Relaxed crystal structures

Ti2GeF12 (R-3), no spin, relaxed in r2SCAN+U+rVV10:
{"group": "R-3", "cell": {"a": 4.827, "c": 26.865}, "sites": [["Ge", "3a", 0, 0, 0], ["Ti", "6c", 0, 0, 0.2402], ["F", "18f", 0.3272, 0.0459, 0.0382], ["F", "18f", -0.0036, 0.6528, 0.1212]]}

V2F9 (Cc), relaxed in r2SCAN+U+rVV10:
{"group": "Cc", "cell": {"a": 8.267, "b": 4.814, "c": 13.207, "beta": 90.12}, "sites": [["V", "4a", 0, -0.0035, 0], ["V", "4a", 0.1631, 0.5038, 0.1902], ["F", "4a", 0.0233, 0.3194, 0.0937], ["F", "4a", 0.1414, 0.8134, 0.0951], ["F", "4a", 0.837, 0.8791, 0.0944], ["F", "4a", 0.9871, 0.6937, 0.9325], ["F", "4a", 0.8477, 0.1665, 0.9368], ["F", "4a", 0.16, 0.1379, 0.9379], ["F", "4a", 0.3174, 0.6674, 0.2514], ["F", "4a", 0.173, 0.1924, 0.2543], ["F", "4a", 0.002, 0.6348, 0.2558]]}

LiTiV2F15 (R3c), relaxed in r2SCAN+U+rVV10:
{"group": "R3c", "cell": {"a": 4.895, "c": 66.071}, "sites": [["Li", "6a", 0, 0, -0.0074], ["V", "6a", 0, 0, 0.3], ["V", "6a", 0, 0, 0.6994], ["Ti", "6a", 0, 0, 0.4058], ["F", "18b", 0.0363, 0.3632, 0.953], ["F", "18b", 0.6277, 0.958, 0.9842], ["F", "18b", 0.3488, 0.0579, 0.0191], ["F", "18b", 0.9914, 0.6023, 0.05], ["F", "18b", 0.6648, 0.6844, 0.0834]]}

LiV2SbOF14 (Cc), relaxed in r2SCAN+U+rVV10:
{"group": "Cc", "cell": {"a": 8.469, "b": 4.983, "c": 23.02, "beta": 104.53}, "sites": [["Li", "4a", 0.0033, -0.0219, 0.0024], ["Sb", "4a", 0.6102, -0.0189, 0.918], ["V", "4a", 0.9102, 0.4813, 0.1178], ["V", "4a", 0.8171, 0.0411, 0.2362], ["O", "4a", 0.828, 0.3159, 0.2681], ["F", "4a", 0.7421, 0.8231, 0.8739], ["F", "4a", 0.0806, 0.8002, 0.8744], ["F", "4a", 0.9193, 0.3212, 0.8734], ["F", "4a", 0.9966, 0.6346, 0.9731], ["F", "4a", 0.1452, 0.1805, 0.9728], ["F", "4a", 0.8018, 0.1264, 0.9732], ["F", "4a", 0.0247, 0.291, 0.0799], ["F", "4a", 0.9087, 0.7681, 0.0759], ["F", "4a", 0.2267, 0.8653, 0.0746], ["F", "4a", 0.8176, 0.654, 0.168], ["F", "4a", 0.4138, 0.6829, 0.1687], ["F", "4a", 0.1151, 0.59, 0.1675], ["F", "4a", 0.6887, 0.8497, 0.266], ["F", "4a", 0.0013, 0.8875, 0.2642]]}

LiTiV2F15 (R3c), no spin, relaxed in r2SCAN+U+rVV10:
{"group": "R3c", "cell": {"a": 4.937, "c": 66.292}, "sites": [["Li", "6a", 0, 0, 0.9693], ["V", "6a", 0, 0, 0.3012], ["V", "6a", 0, 0, 0.6989], ["Ti", "6a", 0, 0, 0.4047], ["F", "18b", 0.046, 0.3583, 0.9531], ["F", "18b", 0.6362, 0.953, 0.9836], ["F", "18b", 0.3539, 0.0568, 0.019], ["F", "18b", 0.99, 0.5998, 0.0498], ["F", "18b", 0.6592, 0.688, 0.0832]]}

V2OF8 (Cc), relaxed in r2SCAN+U+rVV10:
{"group": "Cc", "cell": {"a": 8.197, "b": 4.872, "c": 13.332, "beta": 89.87}, "sites": [["V", "4a", 0, 0.0108, 0], ["V", "4a", 0.1667, 0.4532, 0.1985], ["F", "4a", 0.0197, 0.3223, 0.0902], ["F", "4a", 0.1318, 0.8487, 0.0885], ["F", "4a", 0.8266, 0.8879, 0.09], ["F", "4a", 0.9825, 0.7161, 0.9328], ["F", "4a", 0.8447, 0.1859, 0.9421], ["F", "4a", 0.1517, 0.1539, 0.9309], ["F", "4a", 0.3192, 0.6479, 0.2528], ["O", "4a", 0.173, 0.1795, 0.2576], ["F", "4a", 0.0033, 0.625, 0.2509]]}

HfV3OF17 (Pc), relaxed in r2SCAN+U+rVV10:
{"group": "Pc", "cell": {"a": 8.369, "b": 4.849, "c": 13.539, "beta": 89.39}, "sites": [["V", "2a", 0, 0.0086, 0], ["V", "2a", 0.4853, 0.5015, 0.0023], ["V", "2a", 0.156, 0.4604, 0.1977], ["Hf", "2a", 0.6586, -0.0015, 0.2026], ["F", "2a", 0.0207, 0.3265, 0.09], ["F", "2a", 0.1326, 0.8504, 0.0864], ["F", "2a", 0.8344, 0.8962, 0.09], ["F", "2a", 0.5062, 0.7962, 0.0907], ["F", "2a", 0.6215, 0.3163, 0.0917], ["F", "2a", 0.3217, 0.3776, 0.0911], ["F", "2a", 0.9832, 0.7115, 0.9355], ["F", "2a", 0.8498, 0.1899, 0.9442], ["F", "2a", 0.1496, 0.1536, 0.9316], ["F", "2a", 0.4767, 0.1986, 0.9389], ["F", "2a", 0.3391, 0.666, 0.9395], ["F", "2a", 0.6439, 0.635, 0.9397], ["O", "2a", 0.1629, 0.1901, 0.2583], ["F", "2a", 0.306, 0.6607, 0.2474], ["F", "2a", -0.0046, 0.6353, 0.248], ["F", "2a", 0.658, 0.6392, 0.2577], ["F", "2a", 0.8309, 0.149, 0.273], ["F", "2a", 0.4822, 0.1508, 0.2714]]}

LiVF6 (R3), relaxed in r2SCAN+U+rVV10:
{"group": "R3", "cell": {"a": 5.045, "c": 13.224}, "sites": [["V", "3a", 0, 0, 0], ["Li", "3a", 0, 0, 0.6648], ["F", "9b", 0.301, 0.0199, 0.0759], ["F", "9b", 0.3021, 0.2777, 0.9231]]}

LiTiV2F15 (P21), relaxed in r2SCAN+U+rVV10:
{"group": "P2_1", "cell": {"a": 9.886, "b": 4.562, "c": 9.942, "beta": 92.67}, "sites": [["Li", "2a", 0.1741, -0.0059, 0.16], ["V", "2a", 0.605, 0.0033, 0.611], ["V", "2a", 0.0657, 0, 0.7236], ["Ti", "2a", 0.7114, -0.0018, 0.0604], ["F", "2a", 0.4574, 0.24, 0.5444], ["F", "2a", 0.6467, 0.242, 0.7389], ["F", "2a", 0.6958, 0.1771, 0.49], ["F", "2a", 0.2672, 0.2526, 0.3556], ["F", "2a", 0.5126, 0.3071, 0.305], ["F", "2a", 0.1182, 0.2353, 0.8711], ["F", "2a", 0.9255, 0.2376, 0.6995], ["F", "2a", 0.169, 0.2065, 0.6262], ["F", "2a", 0.3024, 0.245, 0.0801], ["F", "2a", 0.3678, 0.2976, 0.8118], ["F", "2a", 0.8407, 0.2145, 0.9717], ["F", "2a", 0.7906, 0.2612, 0.2213], ["F", "2a", 0.5804, 0.2458, 0.0216], ["F", "2a", 0.0344, 0.2791, 0.1696], ["F", "2a", 0.977, 0.2734, 0.4099]]}

LiTiV2F15 (R3c), relaxed in r2SCAN+U+rVV10:
{"group": "R3c", "cell": {"a": 4.878, "c": 65.261}, "sites": [["Li", "6a", 0, 0, -0.0052], ["V", "6a", 0, 0, 0.2985], ["Ti", "6a", 0, 0, 0.6971], ["V", "6a", 0, 0, 0.4035], ["F", "18b", 0.0342, 0.3694, 0.9504], ["F", "18b", 0.6357, 0.9562, 0.9822], ["F", "18b", 0.3315, 0.032, 0.018], ["F", "18b", 0.0091, 0.6133, 0.0514], ["F", "18b", 0.6509, 0.6999, 0.0828]]}

V2OF8 (P-1), relaxed in r2SCAN+U+rVV10:
{"group": "P-1", "cell": {"a": 8.357, "b": 6.984, "c": 4.731, "alpha": 96.71, "beta": 89.19, "gamma": 80.66}, "sites": [["V", "2i", 0.2029, 0.9615, -0.0074], ["V", "2i", 0.2791, 0.3499, 0.5327], ["O", "2i", 0.3561, 0.8472, 0.1136], ["F", "2i", 0.0401, 0.8626, 0.1405], ["F", "2i", 0.1946, 0.8362, 0.6561], ["F", "2i", 0.1562, 0.1727, 0.3128], ["F", "2i", 0.2878, 0.1587, 0.8251], ["F", "2i", 0.2577, 0.4944, 0.2679], ["F", "2i", 0.4444, 0.1835, 0.388], ["F", "2i", 0.0977, 0.4434, 0.7137], ["F", "2i", 0.3954, 0.4814, 0.7458]]}

V2OF8 (Cc), relaxed in r2SCAN+U+rVV10:
{"group": "Cc", "cell": {"a": 8.325, "b": 4.785, "c": 13.341, "beta": 89.02}, "sites": [["V", "4a", 0.9946, 0.9995, 0], ["V", "4a", 0.682, 0.034, 0.1982], ["F", "4a", 0.8255, 0.8768, 0.0909], ["F", "4a", 0.0103, 0.2811, 0.0876], ["F", "4a", 0.1406, 0.8052, 0.0896], ["F", "4a", 0.1541, 0.1214, 0.9321], ["F", "4a", 0.9834, 0.6795, 0.9425], ["F", "4a", 0.8497, 0.1529, 0.931], ["F", "4a", 0.5072, 0.1636, 0.2524], ["O", "4a", 0.8164, 0.184, 0.2566], ["F", "4a", 0.6744, 0.706, 0.252]]}
